Relaxed surfaces of TiTa3S6 (P6322)

Miller indices refer to the conventional cell with roughly a = 5.7 Å, c = 12.4 Å. A slab's termination, or an adsorbate's site, needn't be the most stable one. Unless it was free, the lattice is the bulk crystal's, which may come from another functional.

A (0001) slab (24 S, 12 Ta and 4 Ti atoms, net moment 4.1 μB), relaxed in r2SCAN+rVV10:
40
Lattice="5.755 0 0 0 9.9679 0 0 0 27.2959" pbc="T T F"
Ti 2.863 8.307 8.033
S 4.93 8.304 8.941
S 1.885 0.138 8.973
S 4.795 1.698 8.993
S 1.909 3.327 9.028
S 4.8 4.957 9.002
S 1.892 6.507 8.979
Ta 3.863 0.022 10.531
Ta 3.874 6.628 10.549
Ta 0.937 1.7 10.584
Ta 3.829 3.318 10.57
Ta 0.932 4.953 10.597
Ta 1.016 8.306 10.553
S 4.793 1.655 12.146
S 1.97 6.654 12.124
S 4.813 8.332 12.09
S 1.94 9.963 12.118
S 1.914 3.329 12.175
S 4.768 4.953 12.154
Ti 0.014 6.64 13.577
Ti 2.863 1.656 13.719
S 3.84 6.639 15.149
S 0.964 8.313 15.121
S 3.865 9.937 15.142
S 0.908 1.67 15.172
S 3.82 3.348 15.206
S 0.937 4.979 15.178
Ta 4.758 1.644 16.747
Ta 1.862 3.322 16.743
Ta 1.941 6.684 16.711
Ta 4.803 8.302 16.726
Ta 1.945 9.937 16.699
Ta 4.769 5.006 16.765
S 0.986 1.523 18.317
S 0.993 5.122 18.323
S 3.838 6.682 18.303
S 0.969 8.311 18.268
S 3.832 9.941 18.294
S 3.702 3.32 18.355
Ti 0.015 3.323 19.263

A (0001) slab (12 S, 6 Ta and 2 Ti atoms, net moment 3.2 μB), relaxed in r2SCAN+rVV10 with the first 10 atoms held:
20
Lattice="5.755 0 0 -2.8775 4.9839 0 0 0 25.7668" pbc="T T F"
Ta 3.832 0 10.549
Ta 0.962 1.665 10.549
Ta -1.916 3.319 10.549
S -0.944 1.662 12.119
S 1.91 3.335 12.119
S -0.966 4.97 12.119
Ti 2.877 1.661 13.648
S 0.944 1.662 15.177
S -1.91 3.335 15.177
S 0.966 4.97 15.177
Ti 0 3.323 7.87
S 1.868 0.078 8.952
S 4.753 1.579 8.952
S 2.011 3.327 8.952
Ta 1.918 0.001 16.747
Ta 4.795 1.661 16.747
Ta 1.919 3.322 16.747
S 3.835 0.001 18.29
S 0.961 1.662 18.29
S 3.836 3.321 18.29
